Relaxed structures: P6/mmm YbSi2(10-11) on P63/mmc Cr2AlC(0001)

4 cells of YbSi2(10-11) on 12 of Cr2AlC(0001), with [2-1-1-3] along [11-20]; the film is strained by −1.4% and −3.2% in the plane and +2.7% along its normal. The learned potential PET-MAD placed the film on the substrate, for up to three pairs of terminations. DFT then relaxed up to 6 Å on each side of the interface, with the rest of the substrate held and the rest of the film rigid, and the same atoms of each slab alone.

The interface (24 Al, 24 C, 48 Cr, 40 Si and 20 Yb atoms), relaxed in r2SCAN+rVV10:
156
Lattice="-5.6485 0 0 0 -14.6751 0 0 0 38.4" pbc="T T F"
Al -2.829 -13.039 6.832
Al -0.005 -13.039 6.832
Al -4.241 -10.593 6.832
Al -1.417 -10.593 6.832
Al -2.829 -8.147 6.832
Al -0.005 -8.147 6.832
Al -4.241 -5.701 6.832
Al -1.417 -5.701 6.832
Al -2.829 -3.255 6.832
Al -0.005 -3.255 6.832
Al -4.241 -0.809 6.832
Al -1.417 -0.809 6.832
Cr -4.237 -13.857 9.008
Cr -1.412 -13.857 9.008
Cr -2.824 -11.411 9.008
Cr 0 -11.411 9.008
Cr -4.237 -8.965 9.008
Cr -1.412 -8.965 9.008
Cr -2.824 -6.519 9.008
Cr 0 -6.519 9.008
Cr -4.237 -4.074 9.008
Cr -1.412 -4.074 9.008
Cr -2.824 -1.628 9.008
Cr 0 -1.628 9.008
C -2.824 -14.671 10.066
C 0 -14.671 10.066
C -4.236 -12.226 10.066
C -1.412 -12.226 10.066
C -2.824 -9.78 10.066
C 0 -9.78 10.066
C -4.236 -7.334 10.066
C -1.412 -7.334 10.066
C -2.824 -4.888 10.066
C 0 -4.888 10.066
C -4.236 -2.442 10.066
C -1.412 -2.442 10.066
Cr -5.647 -13.042 11.147
Cr -2.823 -13.042 11.147
Cr -4.235 -10.596 11.147
Cr -1.411 -10.596 11.147
Cr -5.647 -8.15 11.147
Cr -2.823 -8.15 11.147
Cr -4.235 -5.704 11.147
Cr -1.411 -5.704 11.147
Cr -5.647 -3.259 11.147
Cr -2.823 -3.259 11.147
Cr -4.235 -0.813 11.147
Cr -1.411 -0.813 11.147
Al -4.254 -13.863 13.216
Al -1.421 -13.86 13.214
Al -2.836 -11.399 13.228
Al -0.016 -11.405 13.235
Al -4.234 -8.966 13.226
Al -1.416 -8.963 13.243
Al -5.628 -6.535 13.228
Al -2.826 -6.533 13.232
Al -4.234 -4.089 13.232
Al -1.403 -4.071 13.219
Al -5.648 -1.638 13.222
Al -2.83 -1.63 13.218
Cr -2.857 -13.052 15.276
Cr -0.029 -13.059 15.303
Cr -4.264 -10.577 15.322
Cr -1.459 -10.598 15.333
Cr -5.614 -8.158 15.342
Cr -4.222 -5.736 15.339
Cr -1.384 -5.703 15.281
Cr -5.633 -3.25 15.326
Cr -2.816 -3.256 15.297
Cr -4.24 -0.828 15.307
Cr -1.419 -0.827 15.298
Cr -2.871 -8.163 15.354
C -4.272 -12.226 16.34
C -1.401 -7.335 16.32
C -2.804 -4.892 16.349
C -2.836 -0.008 16.342
C -1.465 -12.244 16.355
C -0.012 -9.783 16.424
C -5.613 -4.891 16.38
C -4.241 -2.462 16.392
C -1.385 -2.438 16.37
C -0.016 -0.004 16.368
C -2.877 -9.776 16.453
C -4.219 -7.351 16.498
Cr -4.223 -13.872 17.413
Cr -1.474 -13.874 17.424
Cr -2.901 -11.46 17.449
Cr -0.045 -11.445 17.381
Cr -1.423 -8.937 17.39
Cr -2.724 -6.494 17.432
Cr -0.035 -6.522 17.45
Cr -4.179 -4.076 17.437
Cr -1.408 -4.083 17.398
Cr -2.822 -1.669 17.454
Cr -5.637 -1.549 17.494
Cr -4.289 -9.026 17.603
Si -2.837 -13.053 19.276
Si -4.533 -11.071 19.34
Si -1.576 -0.931 19.301
Si -4.022 -0.747 19.322
Si -1.097 -7.701 19.362
Si -1.206 -5.426 19.368
Si -2.737 -3.526 19.368
Yb -1.9 -10.252 20.016
Yb -3.916 -6.364 20.003
Yb -5.451 -3.058 20.04
Yb -0.132 -13.478 20.133
Si -4.894 -8.998 20.274
Si -2.563 -12.498 21.697
Si -1.155 -1.283 21.824
Si -3.591 -8.63 22.124
Si -5.355 -4.99 22.097
Yb -5.066 -11.174 22.537
Yb -0.853 -7.648 22.495
Yb -2.442 -3.875 22.464
Yb -3.795 -0.309 22.509
Si -0.96 -13.845 22.878
Si -2.255 -10.388 22.901
Si -3.751 -6.465 22.927
Si -5.277 -2.809 22.939
Si -5.133 -13.355 24.652
Si -0.897 -9.686 24.652
Si -2.309 -6.018 24.652
Si -3.721 -2.349 24.652
Yb -2.327 -12.31 25.118
Yb -3.739 -8.641 25.118
Yb -5.151 -4.973 25.118
Yb -0.914 -1.304 25.118
Si -5.164 -11.265 25.583
Si -0.928 -7.597 25.583
Si -2.34 -3.928 25.583
Si -3.752 -0.259 25.583
Si -2.393 -14.449 27.406
Si -3.805 -10.78 27.406
Si -5.217 -7.111 27.406
Si -0.981 -3.442 27.406
Yb -5.23 -13.403 27.844
Yb -0.994 -9.734 27.844
Yb -2.406 -6.065 27.844
Yb -3.818 -2.397 27.844
Si -2.391 -12.347 28.329
Si -3.803 -8.678 28.329
Si -5.215 -5.009 28.329
Si -0.979 -1.341 28.329
Si -1.076 -11.869 30.172
Si -2.488 -8.2 30.172
Si -3.9 -4.532 30.172
Si -5.312 -0.863 30.172
Yb -2.54 -14.508 30.571
Yb -3.952 -10.839 30.571
Yb -5.364 -7.17 30.571
Yb -1.128 -3.502 30.571
Si -5.357 -13.454 31.186
Si -1.121 -9.785 31.186
Si -2.533 -6.117 31.186
Si -3.945 -2.448 31.186

The strained slab of P6/mmm YbSi2(10-11) alone (40 Si and 20 Yb atoms), relaxed in r2SCAN+rVV10:
60
Lattice="-5.6485 0 0 0 -14.6751 0 0 0 25.6" pbc="T T F"
Si -5.456 -11.334 6.958
Si -1.22 -7.665 6.959
Si -2.632 -3.997 6.959
Si -4.044 -0.328 6.959
Yb -1.122 -13.913 7.622
Yb -2.534 -10.244 7.622
Yb -3.946 -6.576 7.622
Yb -5.358 -2.907 7.622
Si -3.935 -12.859 7.854
Si -5.347 -9.191 7.855
Si -1.11 -5.522 7.854
Si -2.522 -1.853 7.853
Si -2.628 -12.383 9.729
Si -4.04 -8.714 9.729
Si -5.452 -5.045 9.729
Si -1.216 -1.376 9.729
Yb -5.409 -11.317 10.188
Yb -1.172 -7.648 10.188
Yb -2.584 -3.979 10.188
Yb -3.996 -0.31 10.188
Si -1.163 -13.929 10.606
Si -2.576 -10.26 10.606
Si -3.988 -6.591 10.606
Si -5.4 -2.923 10.606
Si -5.371 -13.409 12.339
Si -1.135 -9.74 12.339
Si -2.547 -6.072 12.339
Si -3.959 -2.403 12.339
Yb -2.565 -12.364 12.805
Yb -3.977 -8.695 12.805
Yb -5.389 -5.027 12.805
Yb -1.153 -1.358 12.805
Si -5.402 -11.319 13.27
Si -1.166 -7.651 13.27
Si -2.578 -3.982 13.27
Si -3.99 -0.313 13.27
Si -2.631 -14.503 15.093
Si -4.043 -10.834 15.093
Si -5.456 -7.165 15.093
Si -1.219 -3.496 15.093
Yb -5.468 -13.457 15.531
Yb -1.232 -9.788 15.531
Yb -2.644 -6.119 15.531
Yb -4.056 -2.45 15.531
Si -2.629 -12.401 16.017
Si -4.041 -8.732 16.017
Si -5.453 -5.063 16.017
Si -1.217 -1.395 16.017
Si -1.314 -11.923 17.859
Si -2.726 -8.254 17.859
Si -4.138 -4.586 17.859
Si -5.551 -0.917 17.859
Yb -2.778 -14.562 18.258
Yb -4.19 -10.893 18.258
Yb -5.603 -7.224 18.258
Yb -1.366 -3.555 18.258
Si -5.595 -13.508 18.873
Si -1.359 -9.839 18.873
Si -2.771 -6.17 18.873
Si -4.183 -2.502 18.873
